Relaxed structures: I4/mmm Sr3Ti2O7(001) on F-43m ZnS(110)

4 cells of Sr3Ti2O7(001) on 3 of ZnS(110), with [1-10] along [001]; the film is strained by +3.4% and −2.5% in the plane and +0.0% along its normal. The learned potential PET-MAD placed the film on the substrate, for up to three pairs of terminations. DFT then relaxed up to 6 Å on each side of the interface, with the rest of the substrate held and the rest of the film rigid, and the same atoms of each slab alone.

The interface (56 O, 30 S, 24 Sr, 16 Ti and 30 Zn atoms), relaxed in r2SCAN+rVV10:
156
Lattice="0 5.3705 0 -11.3925 0 0 0 0 51.2" pbc="T T F"
S -7.597 4.121 6.72
S -3.799 4.121 6.72
S -0.002 4.121 6.72
Zn -9.497 3.067 7.285
Zn -5.699 3.067 7.285
Zn -1.902 3.067 7.285
Zn -11.391 5.366 8.66
Zn -7.593 5.366 8.66
Zn -3.796 5.366 8.66
S -9.493 1.343 8.761
S -5.695 1.343 8.761
S -1.898 1.343 8.761
S -11.391 4.047 10.618
S -7.594 4.047 10.618
S -3.796 4.047 10.618
Zn -9.493 2.696 10.668
Zn -5.695 2.696 10.668
Zn -1.898 2.696 10.668
Zn -7.595 0 12.538
Zn -3.797 0 12.538
Zn 0 0 12.538
S -9.494 1.343 12.538
S -5.696 1.343 12.538
S -1.899 1.343 12.538
Zn -9.494 2.685 14.437
Zn -5.696 2.685 14.437
Zn -1.899 2.685 14.437
S -7.595 4.028 14.437
S -3.797 4.028 14.437
S 0 4.028 14.437
Zn -7.595 0 16.336
Zn -3.797 0 16.336
Zn 0 0 16.336
S -9.494 1.343 16.336
S -5.696 1.343 16.336
S -1.899 1.343 16.336
Zn -9.494 2.685 18.235
Zn -5.696 2.685 18.235
Zn -1.899 2.685 18.235
S -7.595 4.028 18.235
S -3.797 4.028 18.235
S 0 4.028 18.235
Zn -7.567 0.032 20.08
Zn -0.03 0.033 20.079
S -9.495 1.343 20.112
S -5.671 1.361 20.145
S -1.927 1.361 20.145
Zn -3.799 5.327 20.21
Zn -9.496 2.764 21.969
S -7.557 4.012 21.952
S -0.043 4.013 21.951
Zn -5.604 2.666 22.1
Zn -1.995 2.668 22.098
S -3.8 4.09 22.205
Zn -7.602 0.402 23.347
Zn -0.002 0.407 23.343
S -9.497 1.479 23.879
S -5.708 1.381 24
S -1.893 1.388 24.001
Zn -3.799 0.025 24.287
O -3.794 5.107 26.17
O -6.795 2.784 26.65
O -0.753 2.791 26.644
Sr -3.848 2.646 26.658
Sr -9.502 2.658 26.747
O -9.468 5.247 26.655
Sr -0.96 5.337 26.737
Sr -6.68 5.335 26.755
O -2.422 1.323 28.346
O -5.207 1.275 28.372
Ti -6.687 2.664 28.48
Ti -0.938 2.662 28.462
O -5.158 3.984 28.484
O -2.371 4.034 28.477
Ti -9.511 5.323 28.515
O -10.949 1.278 28.557
O -8.079 1.332 28.569
Ti -3.806 5.326 28.582
O -10.882 3.979 28.67
O -8.037 4.033 28.671
O -3.786 0.011 30.428
O -9.488 0.011 30.542
O -6.554 2.635 30.505
O -1.024 2.633 30.499
Sr -9.498 2.656 30.505
Sr -3.797 2.661 30.484
Sr -6.718 5.349 30.508
Sr -0.878 5.34 30.502
O -10.913 1.317 32.439
O -8.063 1.317 32.44
O -5.217 1.317 32.439
O -2.367 1.317 32.44
O -10.912 4.003 32.44
O -8.065 4.003 32.439
O -5.215 4.003 32.44
O -2.369 4.003 32.439
Ti -6.64 2.661 32.469
Ti -0.943 2.661 32.469
Ti -9.488 5.347 32.469
Ti -3.792 5.347 32.469
Sr -9.488 2.662 34.234
Sr -3.791 2.662 34.234
Sr -6.639 5.347 34.234
Sr -0.943 5.347 34.234
O -6.64 2.662 34.424
O -0.944 2.662 34.424
O -9.489 5.347 34.424
O -3.792 5.347 34.424
O -9.488 2.659 36.714
O -3.792 2.659 36.714
O -6.64 5.344 36.714
O -0.944 5.344 36.714
Sr -6.64 2.661 36.904
Sr -0.944 2.661 36.904
Sr -9.488 5.347 36.904
Sr -3.792 5.347 36.904
O -10.912 1.316 38.7
O -8.066 1.316 38.697
O -5.215 1.316 38.7
O -2.369 1.316 38.697
Ti -9.488 2.66 38.669
Ti -3.792 2.66 38.669
O -10.914 4.001 38.697
O -8.064 4.002 38.7
O -5.218 4.001 38.697
O -2.367 4.002 38.7
Ti -6.64 5.345 38.669
Ti -0.944 5.345 38.669
O -9.492 2.658 40.634
Sr -6.63 2.663 40.619
O -3.796 2.658 40.634
Sr -0.933 2.663 40.619
Sr -9.478 5.348 40.619
O -6.644 5.343 40.634
Sr -3.781 5.348 40.619
O -0.948 5.343 40.634
O -10.913 1.315 42.598
O -8.065 1.316 42.598
O -5.217 1.315 42.598
O -2.369 1.316 42.598
Ti -9.47 2.663 42.637
Ti -3.774 2.663 42.637
O -10.914 4.001 42.598
O -8.065 4 42.598
O -5.217 4.001 42.598
O -2.369 4 42.598
Ti -6.622 5.349 42.637
Ti -0.926 5.349 42.637
Sr -6.62 2.664 44.337
Sr -0.923 2.664 44.337
Sr -9.468 5.349 44.337
Sr -3.771 5.349 44.337
O -9.496 2.658 44.541
O -3.8 2.658 44.541
O -6.648 5.343 44.541
O -0.952 5.343 44.541

The strained slab of I4/mmm Sr3Ti2O7(001) alone (56 O, 24 Sr and 16 Ti atoms), relaxed in r2SCAN+rVV10:
96
Lattice="0 5.3705 0 -11.3925 0 0 0 0 32" pbc="T T F"
O -6.638 2.679 7.024
O -0.942 2.679 7.024
O -9.486 5.364 7.024
O -3.79 5.364 7.024
Sr -9.486 2.681 7.232
Sr -3.79 2.681 7.232
Sr -6.638 5.366 7.232
Sr -0.942 5.366 7.232
Ti -6.639 2.681 8.932
Ti -0.943 2.681 8.932
Ti -9.487 5.366 8.932
Ti -3.791 5.366 8.932
O -10.911 1.336 8.971
O -8.062 1.336 8.971
O -5.214 1.336 8.971
O -2.366 1.336 8.971
O -10.91 4.021 8.971
O -8.062 4.021 8.971
O -5.214 4.021 8.971
O -2.366 4.021 8.971
Sr -9.485 2.681 10.947
O -6.639 2.679 10.93
Sr -3.789 2.681 10.947
O -0.943 2.679 10.93
O -9.487 5.364 10.93
Sr -6.637 5.366 10.947
O -3.791 5.364 10.93
Sr -0.94 5.366 10.947
O -10.912 1.336 12.87
O -8.062 1.336 12.87
O -5.215 1.336 12.87
O -2.365 1.336 12.87
Ti -6.638 2.68 12.899
Ti -0.942 2.68 12.899
O -10.91 4.021 12.87
O -8.064 4.021 12.87
O -5.214 4.021 12.87
O -2.367 4.021 12.87
Ti -9.486 5.365 12.899
Ti -3.79 5.365 12.899
Sr -9.486 2.68 14.664
Sr -3.79 2.68 14.664
Sr -6.638 5.366 14.664
Sr -0.942 5.366 14.664
O -6.639 2.68 14.854
O -0.943 2.68 14.854
O -9.487 5.365 14.854
O -3.791 5.365 14.854
O -9.486 2.677 17.145
O -3.79 2.677 17.145
O -6.638 5.362 17.145
O -0.942 5.362 17.145
Sr -6.638 2.68 17.335
Sr -0.942 2.68 17.335
Sr -9.486 5.365 17.335
Sr -3.79 5.365 17.335
O -10.91 1.335 19.13
O -8.064 1.334 19.128
O -5.214 1.335 19.13
O -2.368 1.334 19.128
Ti -9.486 2.679 19.1
Ti -3.79 2.679 19.1
O -10.912 4.02 19.128
O -8.062 4.02 19.13
O -5.216 4.02 19.128
O -2.366 4.02 19.13
Ti -6.638 5.364 19.1
Ti -0.942 5.364 19.1
Sr -6.628 2.681 21.049
Sr -0.932 2.681 21.049
Sr -9.476 5.366 21.049
Sr -3.78 5.366 21.049
O -9.49 2.676 21.064
O -3.794 2.676 21.064
O -6.642 5.362 21.064
O -0.946 5.362 21.064
O -10.912 1.333 23.028
O -8.064 1.334 23.028
O -5.215 1.333 23.028
O -2.368 1.334 23.028
O -10.912 4.019 23.028
O -8.063 4.019 23.028
O -5.216 4.019 23.028
O -2.367 4.019 23.028
Ti -9.469 2.682 23.067
Ti -3.773 2.682 23.067
Ti -6.621 5.367 23.067
Ti -0.924 5.367 23.067
Sr -6.618 2.682 24.768
Sr -0.922 2.682 24.768
Sr -9.466 5.367 24.768
Sr -3.77 5.367 24.768
O -9.495 2.676 24.971
O -3.798 2.676 24.971
O -6.646 5.362 24.971
O -0.95 5.362 24.971
